Relaxed point defects in Co3Pt5 (Cmmm)

Each is one defect in a periodic cell, named by the atoms that it adds and removes. Nearby atoms may have rearranged, and its site needn't be the most stable one. Unless it was free, the lattice is the bulk crystal's, which may come from another functional.

One interstitial B atom (BCo24Pt40, net moment 66 μB), relaxed in r2SCAN with the lattice free:
65
Lattice="-7.6395 0 -7.6706 7.6395 0 -7.6706 7.6395 -7.7532 0" pbc="T T T"
Co 3.845 -5.785 -13.403
Pt 2.016 -3.862 -13.418
Pt 5.634 -3.872 -13.428
Pt -1.801 -0.001 -13.423
Pt 1.815 -0.001 -13.433
Co -0.021 -0.001 -11.551
Pt 1.916 -5.803 -11.496
Pt 5.729 -5.811 -11.514
Co 3.83 -3.878 -11.511
Pt 1.916 -1.952 -11.526
Pt 5.729 -1.944 -11.509
Pt 1.779 -0.001 -9.704
Co 3.827 -5.821 -9.589
Co 7.615 -5.788 -9.616
Pt 2.016 -3.893 -9.605
Pt 5.634 -3.883 -9.595
Co -0.024 -1.967 -9.616
Co 3.845 -1.97 -9.62
Co -3.813 -1.934 -9.589
Pt -1.816 -0.001 -9.61
Pt -1.897 -5.803 -7.676
Pt 1.916 -5.82 -7.676
Pt 5.734 -5.816 -7.676
Pt 9.565 -5.717 -7.676
Co -3.806 -3.858 -7.676
Pt -0.005 -3.893 -7.676
Co 3.833 -3.897 -7.676
Pt 7.635 -3.862 -7.676
Pt 1.925 -2.038 -7.676
Pt 5.742 -1.952 -7.676
Pt -5.724 -1.935 -7.676
Pt -1.905 -1.939 -7.676
Pt -3.816 -0.001 -7.676
Co -0.125 -0.001 -7.676
B 1.87 -0.001 -7.676
Pt 3.913 -0.001 -7.676
Co 0.003 -5.816 -5.761
Co 3.827 -5.821 -5.763
Pt 5.634 -3.883 -5.757
Co -3.813 -1.934 -5.763
Co 7.643 -1.939 -5.761
Co 7.615 -5.788 -5.735
Pt 2.016 -3.893 -5.747
Co -0.024 -1.967 -5.735
Co 3.845 -1.97 -5.732
Pt -1.816 -0.001 -5.742
Pt 1.779 -0.001 -5.648
Pt 1.916 -5.803 -3.856
Pt 5.729 -5.811 -3.838
Pt 0.001 -3.878 -3.841
Co 3.83 -3.878 -3.841
Pt 7.64 -3.878 -3.841
Pt 1.916 -1.952 -3.826
Pt 5.729 -1.944 -3.843
Pt -3.816 -0.001 -3.843
Co -0.021 -0.001 -3.801
Pt 3.823 -0.001 -3.838
Co 3.845 -5.785 -1.949
Co 7.643 -5.816 -1.921
Pt 2.016 -3.862 -1.934
Pt 5.634 -3.872 -1.924
Co 0.003 -1.939 -1.921
Pt -1.801 -0.001 -1.929
Pt 1.815 -0.001 -1.918
Co 0.001 -0.001 -0.005
